Relaxed structures from a DFT study of gaseous Al(CF3)Cl2; name: dichloro(trifluoromethyl)aluminium

They can include metastable forms and fragments. An ion may have rearranged or come apart. Learned potentials proposed many of the starting structures.

The neutral form of Al(CF3)Cl2 (1 Al, 1 C, 2 Cl and 3 F atoms, singlet), relaxed in ωB97X-D3(BJ):
7
pbc="F F F"
Al 0.673 -0.344 -0.778
F -1.802 -0.213 0.511
C -0.556 0.312 0.669
F -0.144 -0.047 1.908
F -0.705 1.656 0.685
Cl 1.121 0.901 -2.362
Cl 1.413 -2.266 -0.633

The cation of Al(CF3)Cl2 (1 Al, 1 C, 2 Cl and 3 F atoms, charge +1, doublet), relaxed in ωB97X-D3(BJ):
7
pbc="F F F"
Al 0.147 1.027 -1.076
F -0.8 -0.156 1.714
C -0.128 -0.748 0.778
F 1.115 -0.986 1.082
F -0.741 -1.748 0.231
Cl -0.051 -0.074 -2.746
Cl 0.458 2.685 0.018

The anion of Al(CF3)Cl2 (1 Al, 1 C, 2 Cl and 3 F atoms, charge -1, doublet), relaxed in ωB97X-D3(BJ):
7
pbc="F F F"
Al 1.116 -0.179 -0.644
F -1.628 -0.044 0.379
C -0.359 0.361 0.7
F -0.154 -0.131 1.969
F -0.468 1.721 0.877
Cl 0.454 0.632 -2.561
Cl 1.038 -2.361 -0.72
